Relaxed crystal structures

NbBe3 (R-3m), relaxed in r2SCAN:
{"group": "R-3m", "cell": {"a": 4.562, "c": 21.001}, "sites": [["Nb", "3a", 0, 0, 0], ["Nb", "6c", 0, 0, 0.1399], ["Be", "3b", 0, 0, 0.5], ["Be", "6c", 0, 0, 0.3344], ["Be", "18h", 0.1639, 0.8361, 0.252]]}

Nb7Co6 (R-3m), relaxed in r2SCAN:
{"group": "R-3m", "cell": {"a": 4.969, "c": 26.212}, "sites": [["Nb", "3a", 0, 0, 0], ["Nb", "6c", 0, 0, 0.1653], ["Nb", "6c", 0, 0, 0.3464], ["Nb", "6c", 0, 0, 0.4505], ["Co", "18h", 0.1626, 0.8374, 0.7452]]}

Nb6Cr7 (R-3m), relaxed in r2SCAN:
{"group": "R-3m", "cell": {"a": 4.922, "c": 27.494}, "sites": [["Nb", "6c", 0, 0, 0.1675], ["Nb", "6c", 0, 0, 0.3507], ["Nb", "6c", 0, 0, 0.4528], ["Cr", "3a", 0, 0, 0], ["Cr", "18h", 0.1652, 0.8348, 0.7402]]}

Nb6Ni6Zn (R-3m), relaxed in r2SCAN:
{"group": "R-3m", "cell": {"a": 4.885, "c": 26.225}, "sites": [["Nb", "6c", 0, 0, 0.1697], ["Nb", "6c", 0, 0, 0.3454], ["Nb", "6c", 0, 0, 0.4505], ["Zn", "3a", 0, 0, 0], ["Ni", "18h", 0.1678, 0.8322, 0.9234]]}
